Relaxed structures from a DFT study of these cases:
- MoO2Cl2 adsorbed on a full inhibitor layer of diethyl sulfide (bound by Et2S → C2H5S* + C2H5*; 2.2 per nm²) on bare TiN(100)
- the reaction MoO2Cl2 → MoO2Cl* + Cl* at a full inhibitor layer of diethyl sulfide (bound by Et2S → C2H5S* + C2H5*; 2.2 per nm²) on bare TiN(100)
- MoO2Cl2 adsorbed on a full inhibitor layer of diethyl sulfide (bound by Et2S → C2H5S* + C2H5*; 2.2 per nm²), less one molecule per cell, on bare TiN(100)
- the reaction MoO2Cl2 → MoO2Cl* + Cl* at a full inhibitor layer of diethyl sulfide (bound by Et2S → C2H5S* + C2H5*; 2.2 per nm²), less one molecule per cell, on bare TiN(100)

They can include metastable forms and reference structures, such as a clean host or a free molecule. Learned potentials proposed many of the starting structures, and made any amorphous part.

A slab (C16H40N80S4Ti80), relaxed in r2SCAN+rVV10 with the first 80 atoms held:
220
Lattice="13.3585 0 0 0 13.3585 0 0 0 25" pbc="T T F"
N 0 0 6
N 6.679 0 6
Ti 4.676 0.668 6
Ti 11.355 0.668 6
N 2.672 1.336 6
N 9.351 1.336 6
Ti 0.668 2.004 6
Ti 7.347 2.004 6
N 5.343 2.672 6
N 12.023 2.672 6
Ti 3.34 3.34 6
Ti 10.019 3.34 6
N 1.336 4.008 6
N 8.015 4.008 6
Ti 6.011 4.676 6
Ti 12.691 4.676 6
N 4.008 5.343 6
N 10.687 5.343 6
Ti 2.004 6.011 6
Ti 8.683 6.011 6
N 0 6.679 6
N 6.679 6.679 6
Ti 4.676 7.347 6
Ti 11.355 7.347 6
N 2.672 8.015 6
N 9.351 8.015 6
Ti 0.668 8.683 6
Ti 7.347 8.683 6
N 5.343 9.351 6
N 12.023 9.351 6
Ti 3.34 10.019 6
Ti 10.019 10.019 6
N 1.336 10.687 6
N 8.015 10.687 6
Ti 6.011 11.355 6
Ti 12.691 11.355 6
N 4.008 12.023 6
N 10.687 12.023 6
Ti 2.004 12.691 6
Ti 8.683 12.691 6
Ti 0 0 8.112
Ti 6.679 0 8.112
N 4.676 0.668 8.112
N 11.355 0.668 8.112
Ti 2.672 1.336 8.112
Ti 9.351 1.336 8.112
N 0.668 2.004 8.112
N 7.347 2.004 8.112
Ti 5.343 2.672 8.112
Ti 12.023 2.672 8.112
N 3.34 3.34 8.112
N 10.019 3.34 8.112
Ti 1.336 4.008 8.112
Ti 8.015 4.008 8.112
N 6.011 4.676 8.112
N 12.691 4.676 8.112
Ti 4.008 5.343 8.112
Ti 10.687 5.343 8.112
N 2.004 6.011 8.112
N 8.683 6.011 8.112
Ti 0 6.679 8.112
Ti 6.679 6.679 8.112
N 4.676 7.347 8.112
N 11.355 7.347 8.112
Ti 2.672 8.015 8.112
Ti 9.351 8.015 8.112
N 0.668 8.683 8.112
N 7.347 8.683 8.112
Ti 5.343 9.351 8.112
Ti 12.023 9.351 8.112
N 3.34 10.019 8.112
N 10.019 10.019 8.112
Ti 1.336 10.687 8.112
Ti 8.015 10.687 8.112
N 6.011 11.355 8.112
N 12.691 11.355 8.112
Ti 4.008 12.023 8.112
Ti 10.687 12.023 8.112
N 2.004 12.691 8.112
N 8.683 12.691 8.112
Ti 4.705 0.64 10.238
Ti 11.357 0.685 10.215
N 2.68 1.33 10.241
N 9.341 1.336 10.245
Ti 0.648 1.995 10.202
Ti 7.317 1.979 10.236
Ti 3.364 3.343 10.215
Ti 10.047 3.356 10.24
N 1.331 4.017 10.242
N 8.022 4.005 10.247
Ti 6.002 4.673 10.214
Ti 12.642 4.674 10.231
Ti 2.037 6.036 10.227
Ti 8.738 6.02 10.233
N 0 6.675 10.247
N 6.683 6.68 10.245
Ti 4.629 7.336 10.226
Ti 11.341 7.356 10.248
N 2.67 8.02 10.237
Ti 0.687 8.678 10.227
Ti 7.359 8.7 10.217
N 5.341 9.352 10.246
Ti 3.331 10.016 10.237
Ti 10.035 9.995 10.211
Ti 5.992 11.389 10.241
Ti 12.7 11.355 10.222
N 4.002 12.018 10.248
N 10.68 12.026 10.241
Ti 2.023 12.674 10.235
Ti 8.634 12.673 10.232
N 0.003 0 10.263
N 5.342 2.667 10.274
N 12.023 2.671 10.266
N 4.011 5.337 10.263
N 10.69 5.35 10.25
N 9.349 8.02 10.271
N 12.035 9.348 10.255
N 1.334 10.686 10.255
N 8.009 10.683 10.273
N 6.678 13.357 10.254
Ti 2.678 1.322 12.224
Ti 9.329 1.319 12.242
N 0.72 2.034 12.231
Ti 1.336 4.008 12.213
Ti 8.041 4.01 12.239
Ti 6.686 6.678 12.218
Ti 13.355 6.68 12.235
Ti 5.327 9.338 12.23
N 10.07 10.045 12.235
Ti 10.699 12.022 12.219
N 11.295 0.64 12.275
N 3.285 3.309 12.257
N 6.07 4.699 12.264
N 0.681 8.657 12.29
N 7.283 8.654 12.258
N 3.335 10.009 12.34
Ti 1.312 10.692 12.271
N 12.693 11.404 12.307
N 8.686 12.667 12.344
Ti 13.346 0.047 12.369
N 4.669 0.667 12.381
N 7.346 2.027 12.356
Ti 12.03 2.64 12.368
Ti 5.335 2.722 12.368
N 10.025 3.321 12.365
N 12.7 4.672 12.379
Ti 4.025 5.312 12.374
N 2.004 5.996 12.372
N 8.679 6.026 12.364
N 4.675 7.335 12.376
N 11.364 7.366 12.398
Ti 9.345 8.06 12.372
Ti 12.041 9.377 12.449
Ti 8.031 10.663 12.373
N 6.01 11.337 12.396
N 1.987 12.699 12.354
Ti 10.687 5.345 12.543
Ti 2.667 7.996 12.549
Ti 3.992 12.011 12.549
Ti 6.669 13.357 12.532
S 12.966 1.449 14.53
H 8.833 1.28 14.602
S 4.766 4.128 14.566
S 8.795 9.461 14.553
C 6.929 0.195 14.658
C 10.481 5.29 14.679
C 2.505 8.14 14.67
H 6.458 8.928 14.705
S 12.468 9.953 14.729
C 3.729 11.983 14.673
H 2.813 2.736 14.787
H 8.45 4.459 14.755
H 2.417 0.344 14.89
H 6.277 1.028 14.949
H 1.915 5.06 14.948
H 7.616 6.712 14.889
H 1.877 9.021 14.858
H 2.954 11.238 14.898
H 10.242 6.324 14.959
H 1.913 7.277 15.002
H 8.967 12.917 15.025
C 8.343 0.446 15.144
H 4.141 0.711 15.112
H 9.736 3.294 15.096
H 11.466 5.066 15.11
H 4.662 11.595 15.104
H 6.526 12.651 15.133
H 11.138 13.341 15.055
C 9.437 4.335 15.238
H 12.859 7.612 15.156
H 4.36 9.131 15.189
H 4.443 7.364 15.282
C 3.366 13.323 15.294
C 3.301 3.471 15.435
C 7.312 8.802 15.377
C 3.8 8.23 15.461
C 11.765 0.654 15.648
C 12.354 8.415 15.705
C 2.309 4.548 15.832
C 7.455 7.344 15.77
H 11.296 8.153 15.77
H 11.118 1.432 16.059
H 8.4 0.748 16.198
H 3.665 2.928 16.309
H 9.243 4.477 16.308
H 6.564 6.983 16.287
H 7.122 9.431 16.25
H 13.116 12.471 16.333
H 1.468 4.108 16.374
H 8.321 7.195 16.418
H 3.221 13.269 16.381
H 2.776 5.31 16.459
H 3.631 8.294 16.545
C 12.473 13.246 16.752
H 0.669 8.835 17.008
C 12.968 8.587 17.082
H 13.085 0.557 17.358
H 11.741 12.76 17.401
H 12.466 9.387 17.629
H 12.869 7.663 17.659

A slab (C16H40N80S4Ti80), relaxed in r2SCAN+rVV10 with the first 80 atoms held:
220
Lattice="13.3585 0 0 0 13.3585 0 0 0 25" pbc="T T F"
N 0 0 6
N 6.679 0 6
Ti 4.676 0.668 6
Ti 11.355 0.668 6
N 2.672 1.336 6
N 9.351 1.336 6
Ti 0.668 2.004 6
Ti 7.347 2.004 6
N 5.343 2.672 6
N 12.023 2.672 6
Ti 3.34 3.34 6
Ti 10.019 3.34 6
N 1.336 4.008 6
N 8.015 4.008 6
Ti 6.011 4.676 6
Ti 12.691 4.676 6
N 4.008 5.343 6
N 10.687 5.343 6
Ti 2.004 6.011 6
Ti 8.683 6.011 6
N 0 6.679 6
N 6.679 6.679 6
Ti 4.676 7.347 6
Ti 11.355 7.347 6
N 2.672 8.015 6
N 9.351 8.015 6
Ti 0.668 8.683 6
Ti 7.347 8.683 6
N 5.343 9.351 6
N 12.023 9.351 6
Ti 3.34 10.019 6
Ti 10.019 10.019 6
N 1.336 10.687 6
N 8.015 10.687 6
Ti 6.011 11.355 6
Ti 12.691 11.355 6
N 4.008 12.023 6
N 10.687 12.023 6
Ti 2.004 12.691 6
Ti 8.683 12.691 6
Ti 0 0 8.112
Ti 6.679 0 8.112
N 4.676 0.668 8.112
N 11.355 0.668 8.112
Ti 2.672 1.336 8.112
Ti 9.351 1.336 8.112
N 0.668 2.004 8.112
N 7.347 2.004 8.112
Ti 5.343 2.672 8.112
Ti 12.023 2.672 8.112
N 3.34 3.34 8.112
N 10.019 3.34 8.112
Ti 1.336 4.008 8.112
Ti 8.015 4.008 8.112
N 6.011 4.676 8.112
N 12.691 4.676 8.112
Ti 4.008 5.343 8.112
Ti 10.687 5.343 8.112
N 2.004 6.011 8.112
N 8.683 6.011 8.112
Ti 0 6.679 8.112
Ti 6.679 6.679 8.112
N 4.676 7.347 8.112
N 11.355 7.347 8.112
Ti 2.672 8.015 8.112
Ti 9.351 8.015 8.112
N 0.668 8.683 8.112
N 7.347 8.683 8.112
Ti 5.343 9.351 8.112
Ti 12.023 9.351 8.112
N 3.34 10.019 8.112
N 10.019 10.019 8.112
Ti 1.336 10.687 8.112
Ti 8.015 10.687 8.112
N 6.011 11.355 8.112
N 12.691 11.355 8.112
Ti 4.008 12.023 8.112
Ti 10.687 12.023 8.112
N 2.004 12.691 8.112
N 8.683 12.691 8.112
Ti 4.704 0.641 10.239
Ti 11.356 0.686 10.213
N 2.679 1.33 10.241
N 9.34 1.336 10.245
Ti 0.648 1.994 10.203
Ti 7.317 1.979 10.238
Ti 3.363 3.343 10.214
Ti 10.044 3.357 10.238
N 1.33 4.015 10.242
N 8.021 4.005 10.246
Ti 6.002 4.673 10.212
Ti 12.642 4.672 10.23
N 10.69 5.35 10.249
Ti 2.036 6.032 10.227
Ti 8.738 6.02 10.233
N 0 6.674 10.247
N 6.684 6.681 10.244
Ti 4.629 7.336 10.224
Ti 11.342 7.355 10.246
N 2.67 8.019 10.237
Ti 0.687 8.677 10.225
Ti 7.361 8.699 10.217
N 5.341 9.352 10.247
Ti 3.329 10.016 10.236
Ti 10.032 9.995 10.209
Ti 5.992 11.388 10.241
Ti 12.702 11.357 10.218
N 4.002 12.018 10.248
N 10.679 12.026 10.239
Ti 2.022 12.673 10.234
Ti 8.634 12.675 10.229
N 0.002 0 10.262
N 5.341 2.668 10.274
N 12.022 2.67 10.268
N 4.011 5.336 10.263
N 9.349 8.02 10.271
N 12.035 9.348 10.255
N 1.334 10.685 10.255
N 8.009 10.683 10.275
N 6.678 13.356 10.253
Ti 2.676 1.32 12.227
Ti 9.326 1.324 12.244
N 0.717 2.032 12.239
Ti 1.335 4.006 12.214
Ti 8.039 4.011 12.239
Ti 6.685 6.679 12.217
Ti 13.356 6.679 12.235
Ti 5.327 9.338 12.232
N 10.073 10.046 12.234
Ti 10.697 12.024 12.216
N 11.293 0.64 12.269
N 3.285 3.308 12.259
N 6.07 4.699 12.262
N 0.683 8.652 12.288
N 7.283 8.654 12.263
N 3.335 10.013 12.341
Ti 1.311 10.69 12.277
N 12.69 11.406 12.299
N 8.69 12.669 12.344
Ti 13.344 0.045 12.372
N 4.67 0.669 12.376
N 7.339 2.025 12.357
Ti 12.027 2.636 12.371
Ti 5.334 2.719 12.37
N 10.022 3.322 12.366
N 12.701 4.67 12.378
Ti 4.026 5.312 12.377
N 2.004 5.995 12.377
N 8.68 6.026 12.366
N 4.676 7.333 12.369
N 11.366 7.365 12.396
Ti 9.345 8.058 12.379
Ti 12.043 9.378 12.439
Ti 8.035 10.658 12.373
N 6.007 11.335 12.391
N 1.984 12.696 12.353
Ti 10.691 5.345 12.539
Ti 2.665 7.991 12.539
Ti 3.991 12.007 12.548
Ti 6.667 13.356 12.528
S 12.935 1.418 14.538
S 8.833 9.445 14.549
H 9.038 0.831 14.569
S 4.773 4.14 14.565
C 6.993 0.043 14.653
C 10.516 5.31 14.678
C 2.57 8.174 14.662
H 6.51 8.884 14.744
S 12.528 9.977 14.711
C 3.756 12.042 14.674
H 2.799 2.782 14.806
H 8.497 4.459 14.771
H 2.328 0.314 14.876
H 1.913 9.033 14.853
H 3.033 11.258 14.933
H 7.203 12.362 14.935
H 4.026 0.812 15.022
H 1.936 5.113 14.987
H 10.272 6.342 14.957
H 7.693 6.687 14.957
H 2.04 7.295 15.048
H 4.424 9.24 15.011
H 11.114 13.273 15.029
H 6.046 0.317 15.131
C 8.095 0.965 15.138
H 7.804 2.013 15.056
H 9.795 3.308 15.102
H 11.508 5.095 15.096
H 13.034 7.662 15.146
H 4.721 11.732 15.098
C 9.489 4.346 15.247
H 4.551 7.485 15.23
C 3.314 0.016 15.258
C 3.898 8.349 15.378
C 7.372 8.781 15.408
C 3.308 3.506 15.45
C 11.724 0.598 15.63
H 11.432 8.118 15.738
C 12.476 8.436 15.688
C 7.537 7.333 15.827
C 2.339 4.597 15.865
H 11.06 1.367 16.031
H 8.395 0.787 16.179
H 3.674 2.954 16.318
H 9.3 4.487 16.319
H 7.187 9.426 16.271
H 13.092 12.44 16.334
H 1.502 4.17 16.422
H 6.654 6.975 16.361
H 3.212 13.357 16.351
H 2.828 5.352 16.484
H 8.41 7.206 16.471
H 3.787 8.497 16.461
C 12.425 13.199 16.744
H 0.745 8.951 17.014
C 13.06 8.64 17.074
H 13.009 0.518 17.369
H 11.689 12.693 17.373
H 13.009 7.712 17.649
H 12.506 9.41 17.613

A slab (C16Cl2H40MoN80O2S4Ti80), relaxed in r2SCAN+rVV10 with the first 80 atoms held:
225
Lattice="13.3585 0 0 0 13.3585 0 0 0 25" pbc="T T F"
N 0 0 6
N 6.679 0 6
Ti 4.676 0.668 6
Ti 11.355 0.668 6
N 2.672 1.336 6
N 9.351 1.336 6
Ti 0.668 2.004 6
Ti 7.347 2.004 6
N 5.343 2.672 6
N 12.023 2.672 6
Ti 3.34 3.34 6
Ti 10.019 3.34 6
N 1.336 4.008 6
N 8.015 4.008 6
Ti 6.011 4.676 6
Ti 12.691 4.676 6
N 4.008 5.343 6
N 10.687 5.343 6
Ti 2.004 6.011 6
Ti 8.683 6.011 6
N 0 6.679 6
N 6.679 6.679 6
Ti 4.676 7.347 6
Ti 11.355 7.347 6
N 2.672 8.015 6
N 9.351 8.015 6
Ti 0.668 8.683 6
Ti 7.347 8.683 6
N 5.343 9.351 6
N 12.023 9.351 6
Ti 3.34 10.019 6
Ti 10.019 10.019 6
N 1.336 10.687 6
N 8.015 10.687 6
Ti 6.011 11.355 6
Ti 12.691 11.355 6
N 4.008 12.023 6
N 10.687 12.023 6
Ti 2.004 12.691 6
Ti 8.683 12.691 6
Ti 0 0 8.112
Ti 6.679 0 8.112
N 4.676 0.668 8.112
N 11.355 0.668 8.112
Ti 2.672 1.336 8.112
Ti 9.351 1.336 8.112
N 0.668 2.004 8.112
N 7.347 2.004 8.112
Ti 5.343 2.672 8.112
Ti 12.023 2.672 8.112
N 3.34 3.34 8.112
N 10.019 3.34 8.112
Ti 1.336 4.008 8.112
Ti 8.015 4.008 8.112
N 6.011 4.676 8.112
N 12.691 4.676 8.112
Ti 4.008 5.343 8.112
Ti 10.687 5.343 8.112
N 2.004 6.011 8.112
N 8.683 6.011 8.112
Ti 0 6.679 8.112
Ti 6.679 6.679 8.112
N 4.676 7.347 8.112
N 11.355 7.347 8.112
Ti 2.672 8.015 8.112
Ti 9.351 8.015 8.112
N 0.668 8.683 8.112
N 7.347 8.683 8.112
Ti 5.343 9.351 8.112
Ti 12.023 9.351 8.112
N 3.34 10.019 8.112
N 10.019 10.019 8.112
Ti 1.336 10.687 8.112
Ti 8.015 10.687 8.112
N 6.011 11.355 8.112
N 12.691 11.355 8.112
Ti 4.008 12.023 8.112
Ti 10.687 12.023 8.112
N 2.004 12.691 8.112
N 8.683 12.691 8.112
Ti 4.705 0.644 10.225
Ti 11.37 0.632 10.242
N 2.679 1.335 10.236
Ti 0.634 1.961 10.211
Ti 7.323 1.981 10.23
Ti 10.056 3.346 10.239
Ti 3.359 3.352 10.211
N 1.331 4.006 10.248
N 8.022 3.997 10.241
Ti 6.003 4.682 10.212
Ti 12.656 4.668 10.227
N 10.69 5.337 10.242
Ti 2.029 6.037 10.231
Ti 8.727 5.997 10.21
N 0.005 6.677 10.244
N 6.683 6.688 10.237
Ti 4.63 7.345 10.228
Ti 11.351 7.328 10.229
N 2.667 8.03 10.243
N 9.353 8.022 10.24
Ti 0.688 8.696 10.242
Ti 7.348 8.71 10.232
N 5.34 9.358 10.248
Ti 3.338 10.028 10.244
Ti 10.035 10.041 10.222
Ti 6.001 11.393 10.235
Ti 12.675 11.385 10.24
N 4.004 12.025 10.237
N 10.676 12.019 10.249
Ti 2.001 12.677 10.226
N 6.688 0.003 10.252
N 9.353 1.331 10.258
N 5.344 2.674 10.271
N 12.023 2.652 10.266
N 4.009 5.343 10.263
N 12.029 9.346 10.259
N 1.327 10.692 10.271
N 8.008 10.686 10.265
Ti 8.669 12.666 10.256
N 0 13.354 10.262
Ti 2.687 1.32 12.217
N 0.716 1.992 12.249
Ti 1.344 4.01 12.22
Ti 8.039 4.019 12.239
Ti 6.69 6.695 12.217
Ti 13.353 6.664 12.239
Ti 9.35 8.006 12.233
Ti 5.326 9.338 12.246
N 12.681 11.35 12.246
N 11.34 0.62 12.317
N 4.684 0.688 12.345
Ti 9.335 1.32 12.259
N 7.35 2.042 12.322
N 3.286 3.312 12.259
N 6.071 4.709 12.256
N 8.675 6.023 12.309
N 0.665 8.679 12.328
N 7.338 8.673 12.336
N 3.337 10.043 12.339
N 10.017 9.981 12.277
Ti 1.309 10.759 12.329
N 2.019 12.728 12.271
N 8.664 12.694 12.328
Ti 5.328 2.738 12.362
Ti 12.036 2.654 12.377
N 10.03 3.314 12.365
N 12.697 4.666 12.377
Ti 4.027 5.332 12.379
N 2.001 6 12.383
N 4.68 7.344 12.364
N 11.358 7.336 12.351
Ti 12.032 9.318 12.351
Ti 7.997 10.661 12.368
N 6.003 11.358 12.376
Ti 6.673 0.036 12.535
Ti 10.687 5.331 12.513
Ti 2.645 8.01 12.513
Ti 4.031 12.012 12.542
Ti 10.689 11.989 12.561
Ti 0.004 0.049 12.768
O 10.676 11.727 14.333
H 8.789 1.579 14.459
C 6.945 0.419 14.625
S 12.929 1.807 14.583
S 4.762 4.193 14.558
H 8.162 4.799 14.573
C 10.291 5.331 14.624
H 6.689 7.661 14.57
C 2.624 8.272 14.632
H 2.609 0.557 14.689
H 4.527 9.318 14.69
Cl 0.606 12.091 14.679
C 3.901 12.158 14.659
H 2.773 2.866 14.827
H 1.939 9.104 14.838
H 6.277 1.247 14.886
H 10.172 6.383 14.912
H 0.021 7.277 14.852
S 12.315 9.378 14.903
H 9.256 3.459 14.999
H 1.94 5.208 15.032
S 8.197 10.468 15.012
H 3.164 11.406 14.958
H 9.017 13.24 14.961
C 8.359 0.743 15.053
H 4.316 0.892 15.066
C 9.094 4.532 15.109
H 11.209 4.972 15.111
H 2.18 7.38 15.084
H 4.866 11.842 15.073
C 3.511 0.168 15.192
H 4.596 7.63 15.233
C 3.983 8.531 15.243
H 6.596 12.888 15.16
H 10.852 0.872 15.336
H 8.28 7.504 15.363
C 3.301 3.582 15.465
C 7.246 7.819 15.498
C 12.704 7.732 15.592
H 11.795 7.143 15.652
C 11.771 1.171 15.837
C 2.354 4.685 15.9
C 7.163 9.271 15.937
H 6.146 9.656 15.879
Mo 10.451 10.557 15.852
H 8.438 1.111 16.083
H 12.229 0.263 16.232
H 8.846 4.708 16.163
H 3.236 0.155 16.254
H 3.675 3.023 16.325
H 6.798 7.174 16.258
H 3.935 8.896 16.278
H 1.523 4.263 16.47
H 2.862 5.429 16.517
H 11.065 3.097 16.553
C 11.517 2.182 16.939
C 0.033 7.832 16.94
H 0.938 8.435 16.881
H 7.496 9.367 16.968
Cl 10.01 8.58 17.104
O 10.748 11.619 17.104
H 0.303 6.831 17.286
H 12.446 2.45 17.445
H 10.84 1.751 17.681
H 12.716 8.275 17.671

A slab (C16Cl2H40MoN80O2S4Ti80), relaxed in r2SCAN+rVV10 with the first 80 atoms held:
225
Lattice="13.3585 0 0 0 13.3585 0 0 0 25" pbc="T T F"
N 0 0 6
N 6.679 0 6
Ti 4.676 0.668 6
Ti 11.355 0.668 6
N 2.672 1.336 6
N 9.351 1.336 6
Ti 0.668 2.004 6
Ti 7.347 2.004 6
N 5.343 2.672 6
N 12.023 2.672 6
Ti 3.34 3.34 6
Ti 10.019 3.34 6
N 1.336 4.008 6
N 8.015 4.008 6
Ti 6.011 4.676 6
Ti 12.691 4.676 6
N 4.008 5.343 6
N 10.687 5.343 6
Ti 2.004 6.011 6
Ti 8.683 6.011 6
N 0 6.679 6
N 6.679 6.679 6
Ti 4.676 7.347 6
Ti 11.355 7.347 6
N 2.672 8.015 6
N 9.351 8.015 6
Ti 0.668 8.683 6
Ti 7.347 8.683 6
N 5.343 9.351 6
N 12.023 9.351 6
Ti 3.34 10.019 6
Ti 10.019 10.019 6
N 1.336 10.687 6
N 8.015 10.687 6
Ti 6.011 11.355 6
Ti 12.691 11.355 6
N 4.008 12.023 6
N 10.687 12.023 6
Ti 2.004 12.691 6
Ti 8.683 12.691 6
Ti 0 0 8.112
Ti 6.679 0 8.112
N 4.676 0.668 8.112
N 11.355 0.668 8.112
Ti 2.672 1.336 8.112
Ti 9.351 1.336 8.112
N 0.668 2.004 8.112
N 7.347 2.004 8.112
Ti 5.343 2.672 8.112
Ti 12.023 2.672 8.112
N 3.34 3.34 8.112
N 10.019 3.34 8.112
Ti 1.336 4.008 8.112
Ti 8.015 4.008 8.112
N 6.011 4.676 8.112
N 12.691 4.676 8.112
Ti 4.008 5.343 8.112
Ti 10.687 5.343 8.112
N 2.004 6.011 8.112
N 8.683 6.011 8.112
Ti 0 6.679 8.112
Ti 6.679 6.679 8.112
N 4.676 7.347 8.112
N 11.355 7.347 8.112
Ti 2.672 8.015 8.112
Ti 9.351 8.015 8.112
N 0.668 8.683 8.112
N 7.347 8.683 8.112
Ti 5.343 9.351 8.112
Ti 12.023 9.351 8.112
N 3.34 10.019 8.112
N 10.019 10.019 8.112
Ti 1.336 10.687 8.112
Ti 8.015 10.687 8.112
N 6.011 11.355 8.112
N 12.691 11.355 8.112
Ti 4.008 12.023 8.112
Ti 10.687 12.023 8.112
N 2.004 12.691 8.112
N 8.683 12.691 8.112
Ti 4.703 0.645 10.221
Ti 11.371 0.631 10.234
N 2.679 1.334 10.234
N 9.354 1.331 10.247
Ti 0.638 1.959 10.208
Ti 7.323 1.982 10.217
Ti 10.059 3.347 10.221
Ti 3.355 3.352 10.208
N 1.331 4.007 10.247
N 8.024 4.003 10.229
Ti 6.003 4.683 10.197
Ti 12.658 4.67 10.229
N 10.693 5.337 10.25
Ti 2.032 6.041 10.228
Ti 8.737 6.016 10.217
N 0.003 6.678 10.247
N 6.685 6.69 10.234
Ti 11.339 7.335 10.242
Ti 4.629 7.354 10.225
N 2.667 8.028 10.25
Ti 7.363 8.711 10.241
N 5.343 9.357 10.248
Ti 5.996 11.389 10.236
Ti 12.673 11.378 10.242
N 4.001 12.023 10.244
Ti 1.999 12.673 10.227
Ti 8.669 12.663 10.248
N 6.686 0.004 10.252
N 5.343 2.677 10.265
N 12.026 2.652 10.259
N 4.01 5.345 10.254
N 9.354 8.026 10.261
Ti 0.691 8.695 10.255
N 12.028 9.345 10.257
Ti 3.334 10.019 10.255
Ti 10.027 10.027 10.252
N 1.327 10.691 10.277
N 8.007 10.688 10.254
N 10.673 12.016 10.253
N 0 13.352 10.266
Ti 2.685 1.323 12.221
Ti 9.335 1.329 12.242
N 0.718 1.99 12.249
Ti 1.348 4.007 12.22
Ti 8.034 4.021 12.224
N 6.075 4.707 12.24
Ti 6.69 6.685 12.204
Ti 13.356 6.66 12.244
N 12.668 11.354 12.249
N 11.339 0.622 12.312
N 4.692 0.702 12.322
N 7.356 2.051 12.287
Ti 5.322 2.743 12.34
N 3.29 3.313 12.264
N 10.028 3.3 12.311
N 8.678 6.011 12.319
N 4.69 7.34 12.343
N 11.363 7.324 12.349
N 7.33 8.676 12.33
Ti 5.327 9.328 12.261
Ti 12.037 9.332 12.35
N 10.008 9.999 12.338
Ti 1.319 10.752 12.35
N 5.988 11.376 12.347
N 2.016 12.73 12.261
N 8.657 12.715 12.321
Ti 12.049 2.642 12.365
N 12.698 4.662 12.38
Ti 4.034 5.336 12.368
N 2.004 5.986 12.36
Ti 9.344 7.988 12.351
N 0.684 8.674 12.355
N 3.333 10.029 12.4
Ti 7.966 10.688 12.359
Ti 6.673 0.075 12.545
Ti 10.684 5.301 12.519
Ti 4.038 12.022 12.51
Ti 2.652 8.013 12.563
Ti 10.689 12.022 12.577
Ti 0.004 0.037 12.744
H 8.853 1.705 14.427
H 8.407 3.73 14.41
O 10.655 11.832 14.367
H 2.55 0.696 14.539
C 6.915 0.68 14.614
S 12.911 1.819 14.581
S 4.77 4.32 14.553
C 10.289 4.876 14.623
H 6.325 8.285 14.6
H 5.112 9.631 14.575
C 3.904 12.34 14.618
C 2.701 7.74 14.702
Cl 0.623 12.045 14.658
H 6.316 1.586 14.779
H 10.938 4.018 14.842
H 11.752 7.017 14.778
S 12.293 9.345 14.844
H 4.247 1.106 14.933
H 8.197 5.428 14.908
H 2.015 6.907 14.898
H 0.141 7.336 14.901
H 3.696 7.312 14.879
Cl 9.275 8.012 14.928
S 7.878 10.942 14.896
H 8.951 0.029 15.019
C 8.346 0.934 15.045
H 2.721 3.117 14.956
C 8.85 4.558 15.001
H 3.183 11.592 14.954
C 3.463 0.361 15.072
H 4.874 12.083 15.058
C 5.796 9.028 15.195
H 6.482 13.252 15.239
H 10.628 5.689 15.267
C 12.51 7.594 15.298
H 11.124 0.435 15.37
Mo 10.145 10.264 15.379
C 3.273 3.887 15.506
H 2.645 4.782 15.547
H 1.426 9.312 15.522
H 3.126 9.707 15.539
C 2.421 8.884 15.665
C 11.668 1.273 15.804
H 10.973 2.104 15.948
H 5.153 8.501 15.901
C 6.768 9.915 15.931
H 8.737 4.19 16.029
H 3.154 0.396 16.124
H 8.429 1.352 16.057
H 7.405 9.32 16.584
H 6.233 10.639 16.551
H 2.488 8.568 16.714
C 12.465 7.37 16.795
H 4.288 2.555 16.877
C 3.613 3.411 16.908
H 13.02 0.048 16.963
H 12.652 6.317 17.019
O 10.252 10.577 17.011
C 12.324 0.874 17.115
H 11.483 7.634 17.194
H 13.215 7.973 17.307
H 2.703 3.109 17.434
H 4.096 4.204 17.479
H 12.871 1.71 17.555
H 11.56 0.548 17.825
